Relaxed surfaces of Cu2CdGe4S10 (I-42d)

Miller indices refer to the conventional cell with roughly a = 5.3 Å, c = 52.5 Å. A slab's termination, or an adsorbate's site, needn't be the most stable one. Unless it was free, the lattice is the bulk crystal's, which may come from another functional.

A (105) slab (6 Cd, 12 Cu, 24 Ge and 60 S atoms), relaxed in r2SCAN with the first 38 atoms held:
102
Lattice="5.2778 0 0 -2.6389 29.3979 0 0 0 28.2084" pbc="T T F"
S 1.319 26.387 11.412
S 3.892 8.939 11.522
S -1.209 20.694 11.586
Cu 2.639 0.898 11.906
Cu 0 7.18 12.108
S -1.255 16.803 12.388
S 1.313 11.093 12.597
S 1.326 23.078 12.636
S -1.313 28.505 12.558
S 4.023 5.383 12.805
Cu 0 15.005 13.085
Cu 2.639 21.287 13.287
S 4.069 1.491 13.608
S 3.892 13.246 13.672
S 1.209 19.568 13.828
S -1.319 25.197 13.781
S 1.386 7.76 13.869
Ge 0 11.6 14.328
Ge 2.639 29.208 14.313
Ge 2.639 5.9 14.418
Cd 2.639 17.554 14.365
Ge 0 23.508 14.403
S 1.313 27.38 14.797
S 1.255 15.519 14.943
S 1.255 4.297 14.967
S 3.964 9.908 14.955
S -1.326 21.834 15.113
Cd 2.639 2.263 15.545
Ge 2.639 13.917 15.492
Ge 2.639 25.706 15.507
Ge 0 8.217 15.582
Ge 0 20.007 15.597
S 1.386 12.056 16.041
S 1.209 0.249 16.082
S 1.319 24.018 16.129
S 3.892 6.57 16.238
S -1.209 18.325 16.302
Cu 0 27.928 16.623
S 1.193 1.409 7.73
S 3.544 7.731 7.779
S 1.448 13.748 7.779
S -0.73 19.389 7.761
S 1.164 25.335 7.843
Cu 2.788 2.724 8.119
Cu -0.076 8.967 8.191
Cu -0.228 17.662 8.846
S 4.348 3.952 8.894
S -1.286 15.68 8.979
Cu 2.289 23.858 8.99
S -1.308 27.57 9.04
S 1.21 21.867 9.101
S 1.417 10.138 9.173
Ge 0.224 13.946 9.445
Ge 0.203 2.111 9.542
Cd 2.846 19.889 9.475
Ge 0.058 25.891 9.604
Ge 2.648 8.229 9.676
S 3.995 0.385 10.086
S 4.033 12.327 10.11
S 1.251 6.644 10.295
S 1.384 17.939 10.339
S -1.301 24.177 10.409
Cd 2.71 4.602 10.733
Ge 2.666 16.194 10.781
Ge 2.64 28.059 10.759
Ge -0.03 10.637 10.853
Ge -0.006 22.358 10.887
S 1.265 2.638 11.418
S 1.388 14.424 11.365
Cu 0.053 4.85 16.948
S -1.289 14.425 17.137
S 1.316 8.65 17.317
S 1.329 20.718 17.338
S -1.353 26.143 17.277
S 4.141 2.908 17.492
Cu -0.059 12.575 17.808
Cu 2.661 18.979 17.983
S 1.46 28.493 18.291
S 3.866 10.861 18.413
S 1.358 17.159 18.416
S 1.708 5.32 18.483
S -1.424 22.745 18.463
Ge 0.053 9.312 19.045
Ge 0.024 21.25 19.122
Ge 2.47 26.656 19.055
Ge 2.805 3.292 19.195
Cd 2.564 15.001 19.195
Ge -0.24 5.652 19.396
S 1.226 24.874 19.434
S 1.157 13.034 19.686
Ge -0.264 17.513 19.745
S 4.08 7.548 19.8
S -1.299 19.464 19.84
Cd -0.443 28.989 19.775
S 1.457 1.923 20.106
Ge 2.754 23.444 20.431
Ge 2.704 11.552 20.474
S 4.1 4.252 20.776
S 1.35 9.664 20.761
S -1.617 27.107 20.804
S -1.131 16.021 20.942
S 1.274 21.667 20.863

A (001) slab (4 Cd, 8 Cu, 16 Ge and 40 S atoms), relaxed in r2SCAN:
68
Lattice="5.2778 0 0 0 10.5556 0 0 0 40.6505" pbc="T T F"
S 3.431 2.044 7.05
S 1.904 3.407 7.094
Ge 0.022 2.693 8.417
Ge 4.343 7.364 8.735
S 3.914 9.496 9.497
S 1.292 1.237 9.598
S 1.173 6.609 9.566
S 4.037 4.097 9.67
Cu 2.708 7.948 10.719
Cu 2.669 2.628 10.918
Ge 5.261 10.552 10.999
Ge 0.115 5.297 11.073
S 1.248 9.146 12.129
S 4.1 1.392 12.232
S 4.066 6.685 12.165
S 1.27 3.878 12.259
Cd 2.632 10.538 13.733
Cd 2.701 5.306 13.78
S 1.277 1.425 15.311
S 4.059 3.846 15.324
S 1.277 6.709 15.323
S 4.034 9.134 15.312
Ge 2.664 2.634 16.497
Ge 2.66 7.923 16.505
Cu 0.019 0 16.605
Cu 0.027 5.279 16.619
S 3.915 1.313 17.918
S 1.415 3.959 17.919
S 3.913 6.594 17.919
S 1.405 9.246 17.919
Ge 0.024 2.638 19.094
Ge 0.022 7.918 19.096
S 1.336 1.319 20.327
S 3.99 3.958 20.325
S 1.336 6.598 20.324
S 3.985 9.236 20.325
Ge 0.024 5.279 21.556
Ge 0.022 10.554 21.554
S 3.913 1.322 22.731
S 1.415 3.957 22.732
S 3.915 6.604 22.733
S 1.405 9.226 22.732
Cu 0.027 2.638 24.031
Cu 0.019 7.917 24.045
Ge 2.66 10.55 24.145
Ge 2.664 5.282 24.154
S 1.277 1.208 25.327
S 4.059 4.071 25.327
S 1.277 6.492 25.339
S 4.034 9.338 25.339
Cd 2.701 2.611 26.871
Cd 2.632 7.935 26.917
S 1.27 4.038 28.391
S 4.1 6.524 28.419
S 4.066 1.232 28.485
S 1.248 9.326 28.522
Ge 0.115 2.619 29.577
Cu 2.669 5.288 29.733
Ge 5.261 7.921 29.652
Cu 2.708 10.524 29.931
S 4.037 3.82 30.98
S 1.173 1.308 31.084
S 1.292 6.68 31.053
S 3.914 8.976 31.153
Ge 4.343 0.553 31.915
Ge 0.022 5.224 32.234
S 1.904 4.509 33.556
S 3.431 5.873 33.6

A (105) slab (6 Cd, 12 Cu, 24 Ge and 60 S atoms), relaxed in r2SCAN with the first 40 atoms held:
102
Lattice="5.2778 0 0 -2.6389 29.3979 0 0 0 28.4899" pbc="T T F"
S -1.255 26.278 11.659
S 1.326 8.582 11.828
S 3.964 3.156 11.906
S 1.313 20.568 11.867
S -1.255 14.858 12.076
Cu 0 24.48 12.356
Cu 0 1.364 12.558
S 4.069 10.966 12.878
S -1.386 22.722 12.942
S 1.319 5.274 13.052
S 1.386 17.235 13.14
S 1.209 29.043 13.098
Ge 0 9.285 13.583
Ge 0 21.075 13.598
Cd 2.639 27.029 13.636
Ge 2.639 3.585 13.673
Ge 2.639 15.375 13.689
S 3.952 7.458 14.067
S 1.255 13.773 14.237
S -1.313 19.384 14.225
S 1.255 24.995 14.214
S 1.313 1.912 14.384
Ge 0 5.784 14.777
Cd 2.639 11.738 14.815
Ge 2.639 23.392 14.762
Ge 2.639 0.084 14.868
Ge 0 17.692 14.852
S 1.386 21.532 15.311
S 3.958 4.095 15.399
S 1.209 9.724 15.352
S -1.386 16.046 15.509
S -1.209 27.801 15.572
Cu 2.639 8.005 15.893
Cu 0 14.287 16.095
S -1.255 23.909 16.375
S 1.326 6.213 16.544
S 3.964 0.787 16.623
S 1.313 18.199 16.584
S 4.023 12.489 16.792
Cu 0 22.112 17.072
S 3.791 5.501 7.076
S -1.477 17.099 7.395
S -1.046 13.294 8.158
S -1.381 24.775 8.203
Cu 4.88 4.003 8.316
S 1.306 7.758 8.286
S 3.707 2.081 8.419
S 1.303 19.596 8.43
Cu 0.043 26.33 8.438
Ge 0.364 23.108 8.565
Ge 2.694 6.054 8.795
S 1.881 27.282 8.814
Ge 2.569 17.808 8.943
S 4.014 9.895 9.334
Ge -0.167 11.85 9.391
S -1.241 21.762 9.544
Cd 4.7 0.16 9.648
S 1.111 16.22 9.558
S 1.246 4.453 9.707
Cd 2.741 14.403 9.906
Ge 0.018 8.143 10.036
Ge 2.753 25.533 10.011
Ge -0.04 20.031 10.136
Ge 2.494 2.641 10.164
S 1.365 23.919 10.637
S 3.863 6.587 10.671
S 1.438 12.195 10.725
S -1.456 18.418 10.834
S 1.48 0.813 10.887
Cu 2.654 10.335 11.201
Cu -0.062 16.711 11.424
Cu 2.661 28.44 17.249
S 4.124 8.554 17.563
S -1.406 20.369 17.617
S 1.447 26.582 17.728
S 1.223 2.787 17.779
S 1.374 14.858 17.825
Ge -0.147 6.721 18.286
Ge 0.026 18.784 18.343
Ge 2.659 1.234 18.413
Ge 2.762 13.201 18.456
Cd 2.782 24.402 18.565
S 3.882 4.913 18.744
Cd 2.058 9.187 18.795
S 1.141 22.595 18.923
S -1.229 17.084 18.988
Ge -0.145 26.939 19.075
S -1.261 28.882 19.116
Ge 2.623 21.008 19.5
Ge 0.057 3.315 19.658
S 1.945 11.453 19.679
Ge 0.242 15.576 19.745
S 1.061 7.282 20.035
S 1.395 19.206 20.03
Cu 2.241 5.363 20.137
Cu 0.113 12.401 20.081
S 3.945 1.613 20.164
S 3.942 13.938 20.248
S -1.014 25.498 20.32
S -1.382 21.769 20.997
S 1.153 3.865 21.377
S 1.379 15.791 21.461

A (105) slab (6 Cd, 12 Cu, 24 Ge and 60 S atoms), relaxed in r2SCAN with the first 40 atoms held:
102
Lattice="5.2778 0 0 -2.6389 29.3979 0 0 0 28.4899" pbc="T T F"
S -1.255 26.278 11.659
S 1.326 8.582 11.828
S 3.964 3.156 11.906
S 1.313 20.568 11.867
S -1.255 14.858 12.076
Cu 0 24.48 12.356
Cu 0 1.364 12.558
S 4.069 10.966 12.878
S -1.386 22.722 12.942
S 1.319 5.274 13.052
S 1.386 17.235 13.14
S 1.209 29.043 13.098
Ge 0 9.285 13.583
Ge 0 21.075 13.598
Cd 2.639 27.029 13.636
Ge 2.639 3.585 13.673
Ge 2.639 15.375 13.689
S 3.952 7.458 14.067
S 1.255 13.773 14.237
S -1.313 19.384 14.225
S 1.255 24.995 14.214
S 1.313 1.912 14.384
Ge 0 5.784 14.777
Cd 2.639 11.738 14.815
Ge 2.639 23.392 14.762
Ge 2.639 0.084 14.868
Ge 0 17.692 14.852
S 1.386 21.532 15.311
S 3.958 4.095 15.399
S 1.209 9.724 15.352
S -1.386 16.046 15.509
S -1.209 27.801 15.572
Cu 2.639 8.005 15.893
Cu 0 14.287 16.095
S -1.255 23.909 16.375
S 1.326 6.213 16.544
S 3.964 0.787 16.623
S 1.313 18.199 16.584
S 4.023 12.489 16.792
Cu 0 22.112 17.072
S 3.791 5.5 7.077
S -1.493 17.129 7.363
S -1.05 13.295 8.161
S -1.382 24.774 8.204
Cu 4.881 4.002 8.317
S 1.306 7.758 8.286
S 3.708 2.079 8.421
S 1.298 19.601 8.428
Cu 0.041 26.329 8.44
Ge 0.366 23.106 8.563
Ge 2.693 6.054 8.796
S 1.879 27.28 8.816
Ge 2.567 17.812 8.932
S 4.013 9.895 9.333
Ge -0.17 11.851 9.392
S 1.116 16.218 9.548
S -1.242 21.762 9.545
Cd 4.692 0.156 9.657
S 1.246 4.453 9.708
Cd 2.734 14.398 9.915
Ge 0.018 8.143 10.035
Ge 2.753 25.53 10.012
Ge -0.042 20.03 10.137
Ge 2.494 2.641 10.164
S 1.364 23.917 10.637
S 3.863 6.587 10.671
S 1.435 12.192 10.728
S -1.457 18.414 10.83
S 1.478 0.813 10.886
Cu 2.655 10.334 11.2
Cu -0.055 16.708 11.415
Cu 2.662 28.441 17.25
S 4.124 8.553 17.562
S -1.41 20.375 17.627
S 1.439 26.587 17.722
S 1.224 2.786 17.78
S 1.371 14.858 17.826
Ge -0.146 6.72 18.287
Ge 0.019 18.782 18.34
Ge 2.659 1.232 18.414
Ge 2.758 13.201 18.454
Cd 2.765 24.41 18.547
S 3.883 4.912 18.744
Cd 2.054 9.187 18.786
S 1.145 22.595 18.93
S -1.239 17.078 18.973
Ge -0.152 26.934 19.073
S -1.263 28.88 19.118
Ge 2.612 21.002 19.518
Ge 0.056 3.313 19.658
S 1.94 11.451 19.674
Ge 0.23 15.576 19.745
S 1.063 7.282 20.034
S 1.38 19.197 20.03
Cu 2.242 5.363 20.137
Cu 0.106 12.394 20.071
S 3.945 1.612 20.165
S 3.936 13.932 20.248
S -1.023 25.491 20.31
S -1.42 21.715 21.056
S 1.153 3.865 21.377
S 1.362 15.802 21.464

A (1 1 10) slab (8 Cd, 16 Cu, 32 Ge and 80 S atoms), relaxed in r2SCAN with the first 46 atoms held:
136
Lattice="7.4639 0 0 0 32.2231 0 0 0 26.5515" pbc="T T F"
Ge 3.732 6.26 11.114
Ge 1.866 9.455 11.094
Ge 1.866 22.372 11.114
Ge 3.732 25.566 11.094
Ge 1.866 3.174 11.211
Cd 3.732 12.773 11.163
Ge 1.866 16.091 11.231
Ge 3.732 19.286 11.211
Cd 1.866 28.885 11.163
Ge 3.732 32.203 11.231
Cu 0 0.067 11.293
Cu 5.598 16.179 11.293
S 7.421 6.169 13.275
S 5.474 9.323 13.329
S 1.99 9.36 13.276
S 5.641 22.281 13.275
S 0.124 25.434 13.329
S 3.608 25.471 13.276
S 1.862 3.099 13.441
S 5.602 3.094 13.448
S 3.775 6.11 13.359
S 3.736 19.211 13.441
S 7.46 19.206 13.448
S 1.823 22.221 13.359
S 3.681 0.078 13.537
S 7.432 13.035 13.486
S 1.917 16.19 13.537
S 5.63 29.147 13.486
S 0.051 0.029 13.607
S 5.546 16.14 13.607
S 3.764 12.892 13.687
S 1.834 29.003 13.687
Cu 1.866 7.206 14.075
Ge 5.598 7.294 14.137
Cu 3.732 23.318 14.075
Ge 0 23.405 14.137
Ge 0 4.099 14.157
Cd 0 10.612 14.205
Ge 5.598 20.211 14.157
Cd 5.598 26.724 14.205
Ge 5.598 1.013 14.254
Ge 5.598 13.93 14.273
Cu 1.866 14.018 14.335
Ge 0 17.125 14.254
Ge 0 30.042 14.273
Cu 3.732 30.129 14.335
S 4.106 10.463 7.198
S 1.492 26.575 7.198
S 1.821 1.379 7.343
S 3.727 4.482 7.32
S 1.966 8.193 7.288
S 7.364 10.559 7.329
S 5.404 13.631 7.289
S 3.777 17.491 7.343
S 1.871 20.593 7.32
S 3.632 24.305 7.288
S 5.698 26.67 7.329
S 0.194 29.743 7.289
S 5.571 7.432 7.391
S 0.027 23.543 7.391
S 5.661 1.454 7.458
S 7.401 17.566 7.458
S 0.078 4.559 7.598
S 5.52 20.671 7.598
Cu 2.09 10.385 7.986
Cu 3.508 26.497 7.986
Ge 0.101 2.398 8.105
Cu 3.663 2.399 8.121
Ge 5.515 5.32 8.148
Ge 7.43 8.416 8.072
Cu 1.935 18.511 8.121
Ge 5.497 18.509 8.105
Ge 0.083 21.432 8.148
Ge 5.631 24.527 8.072
Ge 5.57 11.693 8.267
Cd 6.79 15.321 8.268
Ge 0.028 27.804 8.267
Cd 6.272 31.433 8.268
S 1.856 11.416 10.126
S 3.741 27.527 10.126
S 3.713 8.355 10.309
S 1.885 24.466 10.309
S 5.591 5.318 10.444
S 0.025 8.29 10.387
S 0.007 21.43 10.444
S 5.573 24.401 10.387
S 7.442 2.262 10.492
S 1.834 5.281 10.488
S 5.83 11.623 10.464
S 3.707 15.196 10.465
S 5.62 18.374 10.492
S 3.764 21.392 10.488
S 7.232 27.735 10.464
S 1.891 31.308 10.465
S 3.79 2.178 10.586
S 1.808 18.29 10.586
S 0.048 15.014 10.686
S 5.55 31.125 10.686
Cu 5.604 9.43 11.039
Cu 7.458 25.542 11.039
S 1.503 7.234 16.333
S 4.095 23.345 16.333
S 7.422 3.97 16.409
S 5.648 7.291 16.365
S 5.64 20.081 16.409
S 7.414 23.402 16.365
S 5.357 0.949 16.527
S 3.534 4.138 16.466
S 5.719 14.106 16.546
S 0.241 17.061 16.527
S 2.063 20.25 16.466
S 7.343 30.217 16.546
Cu 5.494 5.085 16.57
Cd 3.522 8.525 16.642
Cu 0.104 21.196 16.57
Cd 2.076 24.637 16.642
Ge 3.443 1.984 16.699
S 1.879 14.073 16.683
Ge 2.155 18.096 16.699
S 3.719 30.184 16.683
S 0.219 10.7 16.85
Ge 2.008 11.925 16.846
S 5.379 26.811 16.85
Ge 3.59 28.036 16.846
Cu 5.811 11.899 16.87
Cu 7.25 28.01 16.87
S 1.642 0.973 17.148
S 3.956 17.085 17.148
Ge 1.594 5.291 17.424
S 3.862 10.906 17.377
Ge 4.004 21.402 17.424
S 1.736 27.018 17.377
Ge 3.867 14.768 17.882
Ge 1.731 30.879 17.882
S 1.513 5.158 19.464
S 4.085 21.269 19.464

A (1 1 10) slab (8 Cd, 16 Cu, 32 Ge and 80 S atoms), relaxed in r2SCAN with the first 46 atoms held:
136
Lattice="7.4639 0 0 0 32.2231 0 0 0 26.5515" pbc="T T F"
Ge 3.732 6.26 11.114
Ge 1.866 9.455 11.094
Ge 1.866 22.372 11.114
Ge 3.732 25.566 11.094
Ge 1.866 3.174 11.211
Cd 3.732 12.773 11.163
Ge 1.866 16.091 11.231
Ge 3.732 19.286 11.211
Cd 1.866 28.885 11.163
Ge 3.732 32.203 11.231
Cu 0 0.067 11.293
Cu 5.598 16.179 11.293
S 7.421 6.169 13.275
S 5.474 9.323 13.329
S 1.99 9.36 13.276
S 5.641 22.281 13.275
S 0.124 25.434 13.329
S 3.608 25.471 13.276
S 1.862 3.099 13.441
S 5.602 3.094 13.448
S 3.775 6.11 13.359
S 3.736 19.211 13.441
S 7.46 19.206 13.448
S 1.823 22.221 13.359
S 3.681 0.078 13.537
S 7.432 13.035 13.486
S 1.917 16.19 13.537
S 5.63 29.147 13.486
S 0.051 0.029 13.607
S 5.546 16.14 13.607
S 3.764 12.892 13.687
S 1.834 29.003 13.687
Cu 1.866 7.206 14.075
Ge 5.598 7.294 14.137
Cu 3.732 23.318 14.075
Ge 0 23.405 14.137
Ge 0 4.099 14.157
Cd 0 10.612 14.205
Ge 5.598 20.211 14.157
Cd 5.598 26.724 14.205
Ge 5.598 1.013 14.254
Ge 5.598 13.93 14.273
Cu 1.866 14.018 14.335
Ge 0 17.125 14.254
Ge 0 30.042 14.273
Cu 3.732 30.129 14.335
S 4.087 10.511 7.163
S 1.511 26.622 7.163
S 1.835 1.418 7.317
S 3.742 4.473 7.292
S 1.965 8.199 7.273
S 7.365 10.553 7.324
S 5.442 13.636 7.261
S 3.763 17.529 7.317
S 1.856 20.584 7.292
S 3.633 24.31 7.273
S 5.697 26.665 7.324
S 0.156 29.747 7.261
S 5.679 1.464 7.442
S 5.573 7.435 7.372
S 7.382 17.575 7.442
S 0.025 23.546 7.372
S 0.079 4.57 7.579
S 5.519 20.681 7.579
Cu 2.089 10.382 7.989
Cu 3.509 26.493 7.989
Ge 0.111 2.414 8.112
Cu 3.683 2.403 8.118
Ge 5.52 5.328 8.145
Ge 7.431 8.413 8.075
Cu 1.915 18.515 8.118
Ge 5.487 18.526 8.112
Ge 0.078 21.44 8.145
Ge 5.631 24.525 8.075
Ge 5.573 11.703 8.258
Cd 6.813 15.32 8.278
Ge 0.025 27.815 8.258
Cd 6.249 31.432 8.278
S 1.857 11.415 10.116
S 3.741 27.527 10.116
S 3.709 8.351 10.297
S 1.889 24.462 10.297
S 5.592 5.318 10.429
S 0.02 8.29 10.38
S 0.006 21.429 10.429
S 5.578 24.401 10.38
S 7.444 2.261 10.48
S 1.843 5.274 10.47
S 5.823 11.618 10.452
S 3.707 15.196 10.46
S 5.618 18.373 10.48
S 3.755 21.386 10.47
S 7.239 27.73 10.452
S 1.891 31.308 10.46
S 3.79 2.176 10.58
S 1.808 18.287 10.58
S 0.046 15.014 10.686
S 5.552 31.125 10.686
Cu 5.598 9.424 11.038
Cu 0 25.535 11.038
S 1.54 7.278 16.33
S 4.058 23.389 16.33
S 7.443 4.002 16.403
S 5.64 7.315 16.352
Ge 2.094 12.045 16.417
S 5.619 20.113 16.403
S 7.422 23.426 16.352
Ge 3.503 28.156 16.417
S 5.369 0.994 16.516
S 3.552 4.175 16.453
S 5.727 14.146 16.521
S 0.229 17.105 16.516
S 2.046 20.286 16.453
S 7.335 30.258 16.521
Cu 5.514 5.111 16.57
Cd 3.538 8.64 16.613
Cu 0.084 21.223 16.57
Cd 2.06 24.752 16.613
Ge 3.443 2.021 16.7
S 1.887 14.205 16.741
Ge 2.155 18.133 16.7
S 3.71 30.316 16.741
S 0.299 10.788 16.775
Cu 5.884 11.924 16.815
S 5.299 26.899 16.775
Cu 7.178 28.036 16.815
S 3.892 11.018 17.238
S 1.706 27.129 17.238
S 1.66 1.047 17.261
S 3.938 17.158 17.261
Ge 1.625 5.335 17.415
Ge 3.973 21.447 17.415
Ge 3.871 14.793 17.898
Ge 1.727 30.905 17.898
S 1.513 5.182 19.45
S 4.085 21.294 19.45

A (112) slab (6 Cd, 12 Cu, 24 Ge and 60 S atoms), relaxed in r2SCAN with the first 40 atoms held:
102
Lattice="7.4639 0 0 0 26.5343 0 0 0 25.456" pbc="T T F"
S 0.004 5.716 10.876
S 3.728 5.714 10.885
S 1.87 18.982 10.885
S 5.594 18.983 10.876
Ge 1.866 6.933 11.054
Ge 3.732 20.2 11.054
S 0.124 10.67 11.617
S 3.608 10.679 11.553
S 1.99 23.946 11.553
S 5.474 23.937 11.617
Cd 5.598 12.217 11.804
Cd 0 25.485 11.804
S 5.649 3.076 12.347
S 7.412 16.343 12.347
S 1.815 3.064 12.432
S 3.783 16.331 12.432
Ge 3.732 4.235 12.555
Ge 1.866 17.502 12.555
S 5.641 7.843 13.016
S 7.421 21.11 13.016
S 1.823 7.828 13.118
S 3.775 21.095 13.118
Cu 3.732 9.131 13.251
Ge 0 9.237 13.266
Cu 1.866 22.398 13.251
Ge 5.598 22.504 13.266
S 3.7 0.248 13.748
S 1.898 13.516 13.748
S 0.032 0.214 13.993
Ge 1.866 1.405 14.038
S 5.566 13.481 13.993
Ge 3.732 14.673 14.038
Cu 5.598 1.511 14.053
Cu 0 14.779 14.053
S 3.736 5.191 14.571
S 7.46 5.19 14.58
S 1.862 18.458 14.571
S 5.602 18.457 14.58
Ge 5.598 6.408 14.748
Ge 0 19.675 14.748
S 7.395 6.303 7.084
S 5.667 19.57 7.084
S 7.213 10.198 7.336
S 5.848 23.465 7.336
Ge 6.633 8.195 7.736
Ge 6.429 21.462 7.736
S 3.64 11.056 7.963
S 1.958 24.323 7.963
S 1.872 3.631 8.42
S 3.726 16.898 8.42
S 5.579 3.693 8.726
S 0.019 16.96 8.726
Ge 0.112 4.7 8.863
Ge 5.486 17.967 8.863
Cd 1.639 11.935 9.194
Cd 3.959 25.202 9.194
S 2.047 8.306 9.333
S 3.551 21.573 9.333
Cu 0.02 9.708 9.619
Ge 3.865 9.697 9.604
Ge 1.733 22.964 9.604
Cu 5.578 22.975 9.619
S 5.577 8.181 9.693
S 0.021 21.448 9.693
S 7.407 0.779 10.013
S 3.728 0.969 10.004
S 5.655 14.047 10.013
S 1.87 14.236 10.004
Ge 5.633 2.053 10.248
Cu 1.762 2.216 10.201
Ge 7.429 15.32 10.248
Cu 3.836 15.483 10.201
S 7.335 10.254 15.186
S 5.727 23.521 15.186
S 3.914 10.275 15.274
S 1.684 23.542 15.274
Cd 1.895 11.781 15.559
Cd 3.703 25.048 15.559
S 1.927 2.58 15.987
S 3.671 15.847 15.987
S 5.569 2.55 16.114
S 0.029 15.817 16.114
Ge 0.035 3.857 16.448
Ge 3.541 8.513 16.45
Ge 5.563 17.125 16.448
Ge 2.057 21.78 16.45
Cu 0.083 8.423 16.465
Cu 5.515 21.69 16.465
S 5.504 7.369 16.787
S 0.094 20.636 16.787
Cu 1.887 0.804 17.349
S 1.894 7.539 17.323
Cu 3.711 14.071 17.349
S 3.704 20.806 17.323
Ge 5.775 0.764 17.386
Ge 7.287 14.031 17.386
S 1.747 13.034 17.799
S 3.851 26.301 17.799
S 5.544 13.161 18.178
S 0.054 26.428 18.178
S 0.139 4.685 18.328
S 5.459 17.952 18.328

A (107) slab (6 Cd, 12 Cu, 24 Ge and 60 S atoms), relaxed in r2SCAN with the first 52 atoms held:
102
Lattice="5.2778 0 0 -2.6389 32.1149 0 0 0 29.2181" pbc="T T F"
S 3.964 2.683 11.507
Ge 0 23.195 11.495
S 1.209 11.709 11.563
Cu 2.639 9.93 11.846
Cu 0 0.815 11.889
S -1.313 21.43 11.867
S 1.326 8.062 12.227
Ge 0 19.665 12.239
S 1.209 31.15 12.171
Cd 2.639 29.079 12.407
S -1.386 17.94 12.646
S 1.255 26.982 12.68
S 1.319 4.61 12.951
Cu 0 16.114 12.968
Ge 2.639 25.316 12.987
Ge 2.639 2.848 13.318
S 1.386 23.395 13.256
S 4.023 14.233 13.393
S 4.069 10.266 13.616
S 1.313 1.088 13.775
S 1.313 19.912 14.026
Ge 0 31.325 13.986
Ge 0 8.499 14.066
S 3.952 6.621 14.276
S -1.209 29.558 14.436
Ge 0 4.861 14.733
S -1.255 25.591 14.658
S 1.386 16.429 14.795
S 3.958 3.099 15.1
Ge 2.639 14.508 15.065
Cu 0 23.71 15.084
S 1.255 12.842 15.372
S -1.386 21.884 15.405
Cd 2.639 10.745 15.645
Ge 0 20.159 15.813
S 1.326 31.762 15.825
S 1.209 8.674 15.88
Cu 2.639 6.894 16.163
S -1.313 18.394 16.184
Cu 2.639 29.894 16.206
S 1.326 5.026 16.544
S 1.209 28.115 16.488
Ge 0 16.629 16.556
Cd 2.639 26.043 16.724
S 3.892 14.904 16.964
S 1.255 23.946 16.997
S 1.319 1.574 17.269
Cu 0 13.078 17.285
Ge 2.639 22.28 17.304
S 1.386 20.36 17.574
Ge 0 31.928 17.636
S 4.023 11.198 17.711
S 3.8 5.625 7.09
S 1.498 29.799 7.775
S 3.781 1.986 7.9
Cu 4.889 3.946 8.06
S 1.284 7.658 8.6
Cd 2.264 31.942 8.604
Ge 2.694 5.908 8.874
S 1.364 26.342 8.913
Ge 2.282 28.239 9.031
S 3.951 13.186 9.255
S 1.279 4.162 9.49
Ge 2.548 2.3 9.693
S 1.153 23.115 9.716
S 3.916 9.604 9.893
S 1.459 0.439 10.165
Ge -0.375 11.569 10.179
S -1.274 28.716 10.289
Ge 0.015 7.82 10.399
S 1.297 19.458 10.471
Ge 2.634 17.619 10.629
Cu 0.037 26.747 10.719
S 3.862 6.188 10.808
S 1.148 15.947 11.03
S -1.405 24.951 11.122
Cd 2.571 13.942 11.304
S 4.013 7.228 17.929
Ge -0.325 28.229 17.941
S -1.378 30.175 18.16
Ge -0.037 5.491 18.379
S 1.28 16.812 18.373
S 3.959 3.586 18.576
S -1.256 26.597 18.844
Cu -0.362 20.588 19.029
Ge 0.05 1.806 19.146
S 1.398 13.402 19.098
S -1.502 22.457 19.115
S 3.96 0.006 19.404
Ge 2.663 11.573 19.387
S 1.364 9.78 19.567
Ge -0.279 17.076 19.929
Cu 2.265 3.707 20.021
Cd 2.798 7.732 20.146
S 1.181 5.692 20.208
S -0.988 18.985 20.407
S -1.126 15.343 20.846
S 1.15 2.044 20.957
Cu -0.271 9.809 21.083
S 3.961 11.814 21.237
Ge 0.426 13.527 21.254
S 4.507 7.944 21.911
